Relaxed point defects in ZnMgGa2Al2Te2Se6 (Cmm2)

Each is one defect in a periodic cell, named by the atoms that it adds and removes. Nearby atoms may have rearranged, and its site needn't be the most stable one. Unless it was free, the lattice is the bulk crystal's, which may come from another functional.

Ga in place of one Al atom (Al7Ga9Mg4Se24Te8Zn4, charge -2), relaxed in r2SCAN+rVV10:
56
Lattice="7.8382 -7.9446 0 -7.8382 -7.9446 0 0 0 -11.6076" pbc="T T T"
Zn 0.002 -7.945 -11.475
Zn 7.834 -7.946 -11.507
Zn 3.922 -3.974 -11.462
Te -1.733 -11.946 -10.057
Te -2.181 -7.943 -10.073
Te -1.808 -4.019 -10.093
Te 1.8 -11.934 -10.033
Te 2.158 -7.959 -10.011
Te 5.691 -7.95 -10.048
Te -5.692 -7.949 -10.02
Te 1.747 -3.976 -10.026
Ga -1.889 -13.929 -8.373
Ga -1.975 -9.96 -8.427
Ga 5.843 -9.964 -8.449
Ga -5.837 -5.962 -8.355
Ga -1.937 -5.974 -8.398
Ga 2.006 -5.96 -8.368
Ga 1.957 -1.984 -8.358
Ga 1.956 -9.954 -8.35
Se -0.036 -9.794 -6.954
Se -0.042 -1.846 -6.975
Se 0.056 -14.018 -6.884
Se -3.901 -10.142 -6.947
Se 3.947 -10.108 -6.936
Se 0.027 -6.096 -6.935
Se -3.867 -5.865 -6.897
Se 3.976 -5.857 -6.92
Mg -3.887 -8.045 -5.503
Mg 3.9 -8.005 -5.476
Mg 0.049 -3.944 -5.52
Mg 0.13 -11.874 -5.408
Se 2.339 -11.356 -4.334
Se -6.019 -8.295 -4.269
Se 1.798 -7.78 -4.053
Se -2.024 -11.93 -3.987
Se -1.81 -7.954 -4.011
Se 5.992 -7.919 -3.99
Se -2.012 -3.962 -4.025
Se 2.125 -4.031 -4.04
Ga 1.471 -13.769 -3.198
Al -5.819 -9.983 -2.713
Al 2.017 -9.759 -2.716
Al -1.918 -9.935 -2.627
Al -2.058 -5.962 -2.618
Al 1.893 -5.905 -2.612
Al -1.926 -1.98 -2.633
Al 5.852 -5.965 -2.538
Se -4.109 -6.023 -1.458
Se 0.078 -9.995 -1.244
Se -3.889 -9.864 -1.224
Se 3.959 -9.819 -1.213
Se 3.832 -6.031 -1.196
Se -0.068 -5.871 -1.202
Se 0.06 -2.074 -1.24
Se -0.172 -13.789 -1.037
Zn -3.942 -4.079 -0.042

Al in place of one Se atom (Al9Ga8Mg4Se23Te8Zn4, charge +1), loosely relaxed in r2SCAN+rVV10:
56
Lattice="7.8382 -7.9446 0 -7.8382 -7.9446 0 0 0 -11.6076" pbc="T T T"
Zn -0.047 -15.836 -11.475
Zn -3.831 -11.925 -11.473
Zn 3.887 -11.924 -11.472
Zn -0.053 -7.974 -11.539
Te 5.538 -7.909 -10.162
Te -2.208 -7.981 -10.066
Te 2.084 -7.937 -10.064
Te -1.742 -3.982 -10.093
Te 1.765 -3.93 -10.127
Te -5.724 -7.788 -9.975
Te -1.743 -12.062 -9.902
Te 1.774 -12.01 -9.886
Ga 5.754 -9.892 -8.552
Ga -5.74 -9.894 -8.51
Ga -1.935 -9.969 -8.408
Ga 1.958 -9.915 -8.401
Ga -1.912 -5.975 -8.43
Ga 1.913 -5.919 -8.443
Ga 5.768 -6.128 -8.194
Ga -5.78 -5.948 -8.018
Se -0.003 -1.646 -7.093
Al -0.03 -15.001 -6.978
Se 3.934 -10.063 -6.961
Se 0.008 -5.992 -6.955
Se -3.904 -10.085 -6.946
Se 0.011 -9.785 -6.928
Se 3.749 -5.771 -6.912
Se -3.693 -5.757 -6.836
Mg -3.828 -7.941 -5.55
Mg 3.831 -7.919 -5.571
Mg 0.044 -11.879 -5.511
Mg 0.001 -3.859 -5.521
Se 6 -7.884 -4.151
Se -2.092 -11.907 -4.13
Se 2.123 -11.916 -4.083
Se -5.98 -7.913 -4.121
Se -2.083 -3.924 -4.07
Se 2.082 -3.934 -4.056
Se -1.796 -7.933 -4.024
Se 1.796 -7.944 -4.046
Al -1.95 -13.861 -2.707
Al 1.972 -13.885 -2.687
Al -5.863 -9.906 -2.671
Al -1.934 -9.927 -2.673
Al 1.954 -9.925 -2.669
Al 5.892 -9.897 -2.686
Al -1.949 -5.928 -2.669
Al 1.954 -5.944 -2.677
Se 0.007 -13.797 -1.287
Se 3.917 -9.847 -1.263
Se -3.918 -6.033 -1.259
Se 3.939 -6.021 -1.287
Se 0.009 -1.995 -1.265
Se 0.007 -10.067 -1.232
Se -3.894 -9.845 -1.249
Se 0.006 -5.868 -1.239

Al in place of one Se atom (Al9Ga8Mg4Se23Te8Zn4, charge +3), loosely relaxed in r2SCAN+rVV10:
56
Lattice="7.8382 -7.9446 0 -7.8382 -7.9446 0 0 0 -11.6076" pbc="T T T"
Zn 0.008 -7.948 -11.539
Zn 3.766 -3.982 -11.543
Te 5.667 -8 -10.103
Te 1.576 -3.956 -10.083
Te -1.92 -12 -10.048
Te 1.552 -11.933 -10.012
Te -2.127 -7.984 -9.981
Te 2.166 -7.901 -10.045
Te -2.03 -4.254 -9.965
Te -5.762 -7.727 -9.794
Ga -4.404 -5.352 -8.927
Ga 5.691 -10.059 -8.488
Ga -5.736 -10.006 -8.432
Ga -2.012 -10.033 -8.396
Ga 1.895 -9.876 -8.415
Ga 2.084 -5.896 -8.395
Al -0.108 -15.434 -8.329
Ga -1.911 -13.804 -8.168
Ga -1.608 -6.237 -8.132
Se -0.061 -1.727 -7.103
Se 3.837 -10.128 -6.953
Se -0.062 -9.775 -6.968
Se -3.925 -10.152 -6.886
Se 3.945 -5.776 -6.858
Se 0.29 -6.051 -6.764
Se -3.555 -5.802 -6.747
Mg -3.933 -8.007 -5.473
Mg 3.876 -7.97 -5.521
Mg -0.005 -3.878 -5.406
Mg -0.037 -11.601 -5.244
Se -6.078 -7.963 -4.089
Se 1.782 -7.967 -4.052
Se 5.987 -7.933 -4.057
Se -2.184 -11.888 -4.005
Se 2.122 -11.922 -4.034
Se -1.849 -7.958 -3.992
Se -2.127 -3.939 -4.028
Se 2.099 -3.944 -4.012
Al 1.908 -13.939 -2.695
Al 1.915 -5.97 -2.668
Al 5.818 -5.964 -2.657
Al -5.886 -9.91 -2.639
Al -2.012 -9.908 -2.57
Al 1.941 -9.911 -2.64
Al 5.868 -9.904 -2.649
Al -1.983 -5.949 -2.647
Se -0.033 -13.789 -1.253
Se -0.007 -10.047 -1.198
Se 3.901 -9.78 -1.219
Se -3.984 -6.09 -1.25
Se 3.866 -6.06 -1.235
Se -0.03 -5.858 -1.223
Se -0.008 -2.106 -1.213
Se -3.974 -9.791 -1.149
Zn 3.617 -11.898 -0.144
Zn -7.83 -7.946 -0.045

Al in place of one Se atom (Al9Ga8Mg4Se23Te8Zn4, charge +5), relaxed in r2SCAN+rVV10:
56
Lattice="7.8382 -7.9446 0 -7.8382 -7.9446 0 0 0 -11.6076" pbc="T T T"
Zn 0.001 -7.945 -11.556
Zn 7.794 -7.925 -11.603
Te 2.214 -8.052 -10.098
Te -2.216 -8.032 -10.12
Te 1.904 -3.971 -10.115
Te -1.856 -3.938 -10.106
Te -5.779 -7.815 -10.004
Te 5.694 -7.776 -9.967
Te 1.356 -12.036 -9.653
Te -1.427 -12.019 -9.585
Ga -5.668 -9.924 -8.496
Ga 5.671 -9.911 -8.487
Ga -2.001 -5.997 -8.508
Ga 2.048 -6.002 -8.484
Ga -1.853 -9.757 -8.228
Ga 1.863 -9.819 -8.244
Ga -6.052 -6.192 -7.992
Ga 6.073 -6.194 -7.939
Se 0.02 -6.042 -7.114
Se 0.005 -1.885 -7.087
Se -3.902 -5.732 -6.953
Se -3.866 -10.092 -6.907
Se 3.874 -10.135 -6.91
Se 3.921 -5.741 -6.902
Se 0.017 -9.478 -6.743
Al 0.01 -15.575 -5.999
Mg -3.773 -7.883 -5.616
Mg 3.756 -7.922 -5.624
Mg 0.007 -4.044 -5.542
Mg -0.002 -11.577 -5.355
Se 6.001 -7.864 -4.257
Se -5.999 -7.857 -4.225
Se 2.155 -11.85 -4.114
Se -2.174 -11.849 -4.143
Se -1.787 -7.91 -4.056
Se 1.77 -7.902 -4.07
Se -2.116 -4.001 -4.142
Se 2.111 -3.984 -4.114
Al -1.925 -13.779 -2.75
Al -1.903 -2.032 -2.808
Al 1.904 -2.025 -2.77
Al 1.924 -13.774 -2.718
Al -1.94 -9.876 -2.69
Al 1.924 -9.874 -2.698
Al -1.918 -5.948 -2.682
Al 1.929 -5.944 -2.685
Se 3.977 -9.702 -1.387
Se -0.013 -13.776 -1.299
Se -3.974 -9.715 -1.342
Se -3.961 -6.065 -1.301
Se 3.979 -6.082 -1.324
Se -0.014 -2.035 -1.325
Se -0.004 -10.055 -1.234
Se 0.01 -5.832 -1.213
Zn -3.659 -3.896 -0.342
Zn 3.751 -3.931 -0.307

Al in place of one Se atom (Al9Ga8Mg4Se23Te8Zn4, charge -1), loosely relaxed in r2SCAN+rVV10:
56
Lattice="7.8382 -7.9446 0 -7.8382 -7.9446 0 0 0 -11.6076" pbc="T T T"
Zn -3.895 -11.927 -11.461
Zn 3.894 -11.933 -11.458
Zn 0.001 -7.95 -11.503
Zn -0.003 -0.01 -11.478
Te -5.572 -7.945 -10.245
Te 5.564 -7.918 -10.239
Te -1.747 -3.968 -10.054
Te 1.736 -3.989 -10.061
Te -1.772 -12.014 -9.994
Te 1.755 -12.029 -10.002
Te -2.114 -7.96 -9.996
Te 2.097 -7.983 -9.965
Ga -5.797 -9.845 -8.544
Ga 5.797 -9.825 -8.542
Ga -1.926 -10.013 -8.388
Ga 1.933 -10.043 -8.374
Ga -1.922 -5.939 -8.358
Ga -1.771 -14.086 -8.272
Ga -6.003 -6.176 -8.292
Ga 1.973 -5.942 -8.347
Se 0.001 -1.48 -7.068
Se -3.942 -10.082 -6.977
Se 3.954 -10.088 -6.968
Se -3.86 -5.815 -6.99
Se 3.904 -5.822 -6.967
Se 0.001 -9.999 -6.877
Se 0.019 -5.948 -6.895
Al 0.056 -14.665 -6.594
Mg -3.869 -7.919 -5.605
Mg 3.852 -7.93 -5.592
Mg -0.009 -3.736 -5.583
Mg -0.019 -12.203 -5.438
Se -2.142 -11.884 -4.06
Se 2.103 -11.874 -4.052
Se 5.927 -7.961 -4.051
Se -5.97 -7.946 -4.093
Se -1.823 -7.947 -4.058
Se 1.797 -7.944 -4.062
Se -2.087 -3.942 -4.096
Se 2.059 -3.941 -4.085
Al 1.963 -13.873 -2.715
Al -5.848 -9.929 -2.669
Al -1.949 -9.925 -2.664
Al 1.96 -9.914 -2.655
Al 5.855 -9.944 -2.653
Al -1.951 -5.944 -2.711
Al 1.938 -5.942 -2.708
Al 5.852 -5.934 -2.697
Se -0.003 -13.838 -1.312
Se -3.904 -6.023 -1.293
Se 3.887 -6.025 -1.278
Se -0.005 -5.877 -1.265
Se 0.008 -2.058 -1.287
Se 0.003 -10.017 -1.235
Se -3.893 -9.865 -1.245
Se 3.907 -9.854 -1.225

Al in place of one Se atom (Al9Ga8Mg4Se23Te8Zn4, charge -3), relaxed in r2SCAN+rVV10:
56
Lattice="7.8382 -7.9446 0 -7.8382 -7.9446 0 0 0 -11.6076" pbc="T T T"
Zn 0.007 -15.879 -11.55
Zn 3.753 -3.934 -11.512
Zn 0.089 -8.008 -11.425
Te 1.425 -12.224 -10.656
Te -2.17 -7.948 -10.085
Te -1.938 -11.846 -10.032
Te -5.713 -8.152 -10.032
Te 5.688 -8.001 -10.008
Te 1.649 -4.056 -9.985
Te -1.969 -3.851 -9.992
Te 2.132 -8.267 -9.892
Ga 1.869 -13.9 -8.667
Ga 1.945 -6.162 -8.457
Ga 5.821 -5.954 -8.451
Ga -2.005 -5.927 -8.467
Ga -1.924 -9.877 -8.314
Ga 2.033 -2.081 -8.301
Ga 5.89 -9.835 -8.211
Ga 2.105 -10.604 -8.127
Se -0.014 -13.969 -7.063
Se -4.025 -5.791 -7.107
Se -0.061 -6.096 -6.996
Se 3.877 -5.762 -6.985
Se -3.861 -10.123 -6.85
Se 0.1 -1.804 -6.868
Se -0.08 -9.705 -6.837
Se 4.236 -9.947 -6.55
Mg -0.071 -11.866 -5.553
Mg -3.907 -7.89 -5.622
Mg -0.009 -3.972 -5.58
Mg 4.123 -7.755 -5.408
Se 2.123 -11.842 -4.208
Se -2.179 -11.866 -4.095
Se -5.949 -7.914 -4.119
Se -1.806 -7.878 -4.122
Se 1.892 -7.85 -4.113
Se 2.051 -3.964 -4.054
Se -2.035 -3.954 -4.047
Se 6.115 -7.734 -3.829
Al -1.991 -9.88 -2.779
Al 1.977 -9.9 -2.807
Al 2.014 -13.821 -2.667
Al -5.903 -9.872 -2.719
Al 5.921 -9.853 -2.694
Al -1.84 -5.932 -2.678
Al 1.962 -5.93 -2.641
Al -1.871 -13.632 -2.359
Se -0.003 -9.959 -1.389
Se 3.906 -9.855 -1.334
Se -3.934 -9.822 -1.303
Se -3.756 -6.072 -1.332
Se 0.015 -2.133 -1.26
Se 3.83 -6.004 -1.183
Se 0.051 -5.922 -1.203
Al 0.213 -13.726 -0.964
Zn 3.815 -11.978 -0.021

Al in place of one Se atom (Al9Ga8Mg4Se23Te8Zn4, charge +2, atomic moments summing to 0.6 μB), loosely relaxed in r2SCAN+rVV10:
56
Lattice="7.8382 -7.9446 0 -7.8382 -7.9446 0 0 0 -11.6076" pbc="T T T"
Zn 0.002 -7.954 -11.592
Zn -3.836 -11.927 -11.485
Zn 3.89 -11.924 -11.492
Te -2.155 -7.962 -10.095
Te 5.505 -7.882 -10.068
Te -1.745 -3.963 -10.094
Te 1.758 -3.964 -10.135
Te 2.192 -7.962 -10.035
Te -5.833 -7.834 -10.033
Te -1.74 -12.053 -9.912
Te 1.776 -12.022 -9.901
Ga -5.749 -9.927 -8.523
Ga 5.721 -9.944 -8.492
Ga -1.945 -9.952 -8.432
Ga 1.98 -9.965 -8.372
Ga -1.883 -5.973 -8.438
Ga 1.972 -5.905 -8.418
Ga 5.791 -6.06 -8.143
Ga -5.759 -5.993 -8.087
Se -0.012 -1.685 -7.097
Al 0.009 -15.05 -6.954
Se -3.908 -10.077 -6.969
Se 0.006 -9.72 -6.965
Se 0.044 -6.02 -6.967
Se 3.919 -10.095 -6.903
Se -3.7 -5.783 -6.87
Se 3.78 -5.747 -6.856
Mg -3.824 -7.948 -5.545
Mg 3.821 -7.922 -5.548
Mg 0.01 -3.896 -5.516
Mg 0.017 -11.684 -5.394
Se 6.01 -7.882 -4.172
Se -2.135 -11.874 -4.109
Se 2.135 -11.902 -4.074
Se -5.99 -7.91 -4.133
Se -2.091 -3.95 -4.089
Se 2.089 -3.934 -4.056
Se -1.793 -7.939 -4.012
Se 1.783 -7.944 -4.037
Al -1.967 -13.858 -2.727
Al 1.969 -13.885 -2.693
Al -5.867 -9.905 -2.678
Al 1.962 -9.917 -2.655
Al 5.877 -9.91 -2.725
Al -1.957 -5.935 -2.666
Al 1.958 -5.94 -2.678
Al -1.955 -9.909 -2.636
Se -0.015 -13.778 -1.302
Se 3.933 -9.837 -1.264
Se -3.929 -6.039 -1.255
Se 3.942 -6.032 -1.286
Se -0.018 -2.03 -1.288
Se 0.014 -10.07 -1.217
Se -3.92 -9.828 -1.223
Se 0.011 -5.844 -1.241
Zn 7.733 -7.906 0

Al in place of one Se atom (Al9Ga8Mg4Se23Te8Zn4, charge +4, atomic moments summing to 0.6 μB), relaxed in r2SCAN+rVV10:
56
Lattice="7.8382 -7.9446 0 -7.8382 -7.9446 0 0 0 -11.6076" pbc="T T T"
Zn -0.002 -7.959 -11.558
Zn -0.022 -15.859 -11.545
Te 2.193 -8.064 -10.1
Te -2.204 -8.043 -10.117
Te 1.909 -3.969 -10.13
Te -1.854 -3.949 -10.124
Te -5.746 -7.775 -9.977
Te 5.676 -7.768 -9.99
Te 1.345 -12.108 -9.559
Te -1.449 -12.077 -9.531
Ga -5.678 -9.904 -8.523
Ga 5.686 -9.898 -8.526
Ga -2 -5.998 -8.512
Ga 2.014 -6.006 -8.497
Ga -1.855 -9.79 -8.234
Ga 1.854 -9.842 -8.249
Ga -6.051 -6.257 -7.808
Ga 6.025 -6.269 -7.823
Se 0.005 -6.003 -7.123
Se 0.002 -1.842 -7.115
Se -3.881 -10.088 -6.917
Se 3.888 -10.12 -6.933
Se -3.825 -5.733 -6.936
Se 3.821 -5.745 -6.908
Se 0.011 -9.467 -6.741
Al 0.009 -15.446 -6.162
Mg -3.79 -7.886 -5.612
Mg 3.771 -7.919 -5.625
Mg 0.008 -3.991 -5.564
Mg 0.003 -11.602 -5.402
Se 6.022 -7.856 -4.263
Se -2.159 -11.863 -4.155
Se -6.019 -7.867 -4.228
Se 2.147 -11.865 -4.125
Se -1.789 -7.912 -4.061
Se 1.778 -7.906 -4.07
Se -2.098 -3.971 -4.128
Se 2.096 -3.961 -4.102
Al -1.914 -13.802 -2.759
Al -1.888 -1.991 -2.799
Al 1.908 -1.993 -2.762
Al 1.922 -13.805 -2.734
Al -1.93 -9.888 -2.705
Al 1.926 -9.885 -2.709
Al -1.916 -5.94 -2.695
Al 1.933 -5.938 -2.694
Se 3.97 -9.704 -1.389
Se -0.005 -13.781 -1.298
Se -3.95 -9.722 -1.347
Se -3.955 -6.062 -1.316
Se 3.981 -6.076 -1.334
Se -0.004 -2.014 -1.307
Se 0.001 -10.065 -1.245
Se 0.011 -5.845 -1.225
Zn -3.658 -3.898 -0.349
Zn 3.773 -3.929 -0.296

Al in place of one Se atom (Al9Ga8Mg4Se23Te8Zn4, charge -2, atomic moments summing to 0.6 μB), relaxed in r2SCAN+rVV10:
56
Lattice="7.8382 -7.9446 0 -7.8382 -7.9446 0 0 0 -11.6076" pbc="T T T"
Zn -3.848 -11.96 -11.479
Zn 0.001 -7.945 -11.509
Zn -3.901 -3.977 -11.423
Zn 0.005 -0.012 -11.427
Te -5.6 -8.106 -10.158
Te 5.541 -7.877 -10.245
Te 1.767 -4.134 -10.226
Te 1.789 -12.121 -10.007
Te -1.734 -11.96 -10.016
Te 2.094 -8.059 -9.987
Te -2.119 -7.911 -10.017
Te -1.714 -3.881 -9.989
Ga 5.77 -9.728 -8.469
Ga 1.926 -10.106 -8.391
Ga -1.908 -9.959 -8.38
Ga 1.978 -5.972 -8.424
Ga -1.916 -5.908 -8.353
Ga 1.908 -2.14 -8.413
Ga -1.811 -14.013 -8.31
Ga -5.983 -6.272 -8.296
Se -3.824 -10.105 -6.954
Se 3.899 -10.091 -6.962
Se -3.86 -5.824 -6.984
Se 3.874 -5.811 -6.998
Se 0.036 -9.967 -6.885
Se 0.045 -5.896 -6.924
Se -0.227 -1.288 -6.894
Al -0.012 -14.582 -6.674
Mg -3.859 -7.956 -5.628
Mg 3.86 -7.922 -5.612
Mg -0.001 -3.643 -5.645
Mg -0.024 -12.182 -5.461
Se -5.936 -7.939 -4.068
Se -1.83 -7.949 -4.066
Se 1.816 -7.944 -4.061
Se -2.062 -3.936 -4.108
Se 2.046 -3.919 -4.091
Se -2.128 -11.889 -4.047
Se 2.094 -11.881 -4.037
Se 5.912 -7.949 -4.034
Al -1.959 -13.887 -2.69
Al 1.975 -13.878 -2.687
Al -5.849 -9.918 -2.662
Al -1.954 -9.926 -2.67
Al 1.965 -9.919 -2.652
Al 5.859 -9.937 -2.661
Al -1.953 -5.941 -2.729
Al 1.944 -5.928 -2.718
Se 0.013 -13.848 -1.288
Se -3.887 -9.874 -1.251
Se -3.881 -6.017 -1.277
Se 3.909 -6.038 -1.31
Se -0.012 -5.878 -1.294
Se 0.004 -2.049 -1.286
Se 0.002 -10.022 -1.244
Se 3.917 -9.865 -1.227

Al in place of one Te atom (Al9Ga8Mg4Se24Te7Zn4, charge +1), loosely relaxed in r2SCAN+rVV10:
56
Lattice="7.8382 -7.9446 0 -7.8382 -7.9446 0 0 0 -11.6076" pbc="T T T"
Zn -7.262 -7.941 -11.528
Al -4.725 -7.939 -11.485
Zn -0.051 -7.941 -11.518
Zn 3.845 -11.903 -11.349
Zn 3.847 -3.979 -11.349
Te 6.076 -7.943 -10.132
Te -1.763 -11.884 -10.025
Te -2.377 -7.943 -10.013
Te 2.088 -7.944 -10.017
Te -1.765 -3.999 -10.025
Te 1.741 -12.338 -9.919
Te 1.741 -3.55 -9.918
Ga -1.908 -13.942 -8.406
Ga 1.92 -10.097 -8.431
Ga 1.921 -5.792 -8.432
Ga -1.909 -1.942 -8.406
Ga -2.08 -10.002 -8.293
Ga -2.08 -5.883 -8.294
Ga -5.858 -9.288 -8.24
Ga -5.857 -6.61 -8.245
Se 3.924 -10.075 -7.013
Se -0.036 -9.761 -6.975
Se -0.036 -6.125 -6.977
Se 3.924 -5.811 -7.014
Se -0.064 -14.091 -6.853
Se -0.064 -1.797 -6.852
Se -3.972 -10.07 -6.812
Se -3.974 -5.818 -6.815
Mg -0.057 -11.902 -5.564
Mg 3.879 -7.943 -5.583
Mg -0.057 -3.987 -5.562
Mg -3.849 -7.942 -5.429
Se 2.047 -11.862 -4.078
Se -6.043 -7.942 -4.083
Se 2.047 -4.021 -4.077
Se -2.142 -11.901 -4.027
Se -1.761 -7.942 -3.994
Se 1.824 -7.941 -4.011
Se 5.912 -7.942 -3.997
Se -2.142 -3.983 -4.025
Al 1.818 -13.859 -2.762
Al 1.82 -2.024 -2.76
Al -1.892 -9.934 -2.665
Al -1.891 -5.95 -2.664
Al 1.943 -9.924 -2.624
Al 5.815 -9.925 -2.621
Al 1.944 -5.96 -2.623
Al 5.815 -5.958 -2.622
Se -0.025 -13.817 -1.257
Se -3.985 -9.905 -1.316
Se -3.986 -5.978 -1.318
Se -0.025 -2.065 -1.257
Se -0.016 -10.038 -1.174
Se 3.869 -9.888 -1.167
Se 3.87 -5.995 -1.166
Se -0.016 -5.845 -1.173

Al in place of one Te atom (Al9Ga8Mg4Se24Te7Zn4, charge +3), loosely relaxed in r2SCAN+rVV10:
56
Lattice="7.8382 -7.9446 0 -7.8382 -7.9446 0 0 0 -11.6076" pbc="T T T"
Zn -0.024 -7.95 -11.582
Zn -7.273 -7.955 -11.46
Zn 3.88 -4.036 -11.452
Zn 3.875 -11.863 -11.448
Al -4.716 -7.951 -11.442
Te 1.68 -12.014 -10.073
Te -1.792 -11.919 -10.068
Te 6.062 -7.951 -10.111
Te 2.143 -7.95 -10.096
Te -1.795 -3.977 -10.067
Te 1.682 -3.888 -10.079
Te -2.322 -7.953 -10.046
Ga -2.001 -10.007 -8.385
Ga 1.936 -9.917 -8.416
Ga 5.891 -9.908 -8.427
Ga 1.945 -5.979 -8.419
Ga 5.906 -5.992 -8.428
Ga -1.995 -5.896 -8.389
Ga 1.971 -13.474 -8.024
Ga 1.954 -2.421 -8.031
Se 3.921 -10.075 -6.997
Se -0.04 -9.753 -6.975
Se -0.034 -6.145 -6.98
Se 3.933 -5.823 -7.002
Se 0 -14.062 -6.863
Se -0.014 -1.838 -6.864
Se -3.873 -10.09 -6.838
Se -3.858 -5.805 -6.832
Mg -0.105 -11.858 -5.481
Mg 3.879 -7.947 -5.54
Mg -0.103 -4.043 -5.483
Mg -3.965 -7.949 -5.43
Se 2.046 -11.888 -4.089
Se -6.099 -7.949 -4.076
Se 1.779 -7.948 -4.064
Se 2.048 -4.01 -4.09
Se -2.178 -11.917 -3.992
Se -1.832 -7.949 -4.025
Se 5.956 -7.95 -4.033
Se -2.177 -3.982 -3.994
Al 1.808 -13.87 -2.749
Al -1.912 -9.928 -2.664
Al 1.945 -9.92 -2.67
Al -1.915 -5.97 -2.664
Al 1.946 -5.977 -2.669
Al 1.809 -2.029 -2.749
Al 5.84 -9.911 -2.621
Al 5.84 -5.99 -2.62
Se -4.003 -9.899 -1.296
Se -4.006 -6 -1.294
Se -0.014 -13.841 -1.222
Se -0.009 -10.049 -1.206
Se 3.872 -9.844 -1.211
Se 3.872 -6.057 -1.21
Se -0.01 -5.852 -1.208
Se -0.015 -2.063 -1.224

Al in place of one Te atom (Al9Ga8Mg4Se24Te7Zn4, charge +5), relaxed in r2SCAN+rVV10:
56
Lattice="7.8382 -7.9446 0 -7.8382 -7.9446 0 0 0 -11.6076" pbc="T T T"
Zn 3.921 -11.724 -11.328
Zn 3.92 -4.159 -11.33
Te 1.696 -12.004 -10.074
Te 2.094 -7.943 -10.068
Te 1.697 -3.881 -10.071
Te -1.72 -11.943 -10.04
Te 5.728 -7.943 -9.97
Te -1.718 -3.943 -10.04
Te -2.112 -7.942 -9.848
Ga 1.944 -9.924 -8.389
Ga 1.936 -5.964 -8.388
Ga -1.96 -13.889 -8.335
Ga -1.965 -10.14 -8.257
Ga -1.972 -5.743 -8.257
Ga -1.953 -1.998 -8.334
Ga 1.964 -13.45 -8.009
Ga 1.973 -2.436 -8.007
Se 3.898 -10.109 -6.941
Se -0.008 -9.746 -6.916
Se -0.015 -6.14 -6.916
Se 3.891 -5.778 -6.942
Se 0.009 -14.084 -6.847
Se -3.875 -10.099 -6.79
Se -3.885 -5.786 -6.794
Se 0.016 -1.803 -6.846
Mg -0.055 -11.883 -5.468
Mg 3.845 -7.943 -5.54
Mg -0.054 -4.003 -5.467
Mg -3.969 -7.942 -5.427
Se -2.193 -11.9 -4.068
Se -6.131 -7.942 -4.088
Se 5.945 -7.942 -4.056
Se -2.193 -3.985 -4.068
Se 2.063 -11.906 -4.029
Se -1.833 -7.942 -4.042
Se 1.763 -7.942 -4.04
Se 2.064 -3.978 -4.029
Al 1.748 -13.899 -2.759
Al 1.746 -1.985 -2.759
Al -1.85 -9.947 -2.733
Al 5.783 -9.932 -2.695
Al 5.785 -5.952 -2.695
Al -1.849 -5.937 -2.731
Al 1.932 -9.907 -2.646
Al 1.933 -5.977 -2.645
Se -3.989 -9.99 -1.324
Se -3.988 -5.894 -1.324
Se -0.085 -13.742 -1.228
Se -0.022 -10.067 -1.191
Se 3.881 -9.819 -1.216
Se 3.883 -6.066 -1.215
Se -0.02 -5.818 -1.189
Se -0.086 -2.14 -1.228
Al -3.694 -7.942 -0.221
Zn 7.442 -7.941 -0.243
Zn 0.008 -7.943 -0.009

Al in place of one Te atom (Al9Ga8Mg4Se24Te7Zn4, charge -1), relaxed in r2SCAN+rVV10:
56
Lattice="7.8382 -7.9446 0 -7.8382 -7.9446 0 0 0 -11.6076" pbc="T T T"
Zn 3.869 -11.875 -11.471
Zn -7.338 -7.943 -11.525
Zn -0.188 -7.944 -11.495
Zn 3.868 -4.01 -11.471
Te 2.034 -7.944 -10.086
Te 5.942 -7.942 -10.132
Te -1.795 -11.878 -10.029
Te 1.724 -11.924 -10.045
Al -5.43 -7.943 -9.981
Te -1.794 -4.006 -10.029
Te 1.723 -3.962 -10.045
Te -2.516 -7.941 -9.941
Ga -1.868 -13.936 -8.42
Ga 1.96 -9.943 -8.436
Ga -5.687 -9.814 -8.426
Ga -5.689 -6.072 -8.425
Ga 1.958 -5.944 -8.437
Ga -1.866 -1.947 -8.421
Ga -2.025 -9.972 -8.282
Ga -2.026 -5.911 -8.281
Se 0.065 -14.037 -6.962
Se 3.951 -10.035 -7.015
Se 0.015 -9.744 -6.95
Se 3.949 -5.85 -7.015
Se 0.068 -1.847 -6.963
Se 0.013 -6.14 -6.949
Se -3.867 -10.209 -6.754
Se -3.869 -5.676 -6.754
Mg -0.02 -11.914 -5.584
Mg -3.934 -7.943 -5.567
Mg 3.893 -7.943 -5.564
Mg -0.02 -3.97 -5.584
Se -2.109 -11.93 -4.075
Se -6.025 -7.943 -4.069
Se 5.976 -7.942 -4.076
Se -2.108 -3.955 -4.075
Se 2.042 -11.877 -4.044
Se -1.87 -7.942 -4.037
Se 1.803 -7.943 -4.046
Se 2.042 -4.008 -4.044
Al 1.914 -13.887 -2.689
Al -2.005 -9.944 -2.687
Al 5.866 -9.917 -2.68
Al 5.866 -5.967 -2.679
Al -2.004 -5.94 -2.687
Al 1.914 -1.998 -2.688
Al 1.923 -9.915 -2.638
Al 1.923 -5.97 -2.639
Se -0.018 -13.827 -1.273
Se -3.96 -9.885 -1.264
Se 3.906 -9.831 -1.253
Se 3.907 -6.054 -1.253
Se -3.959 -6 -1.264
Se -0.02 -2.059 -1.273
Se -0.071 -10.006 -1.231
Se -0.07 -5.88 -1.23
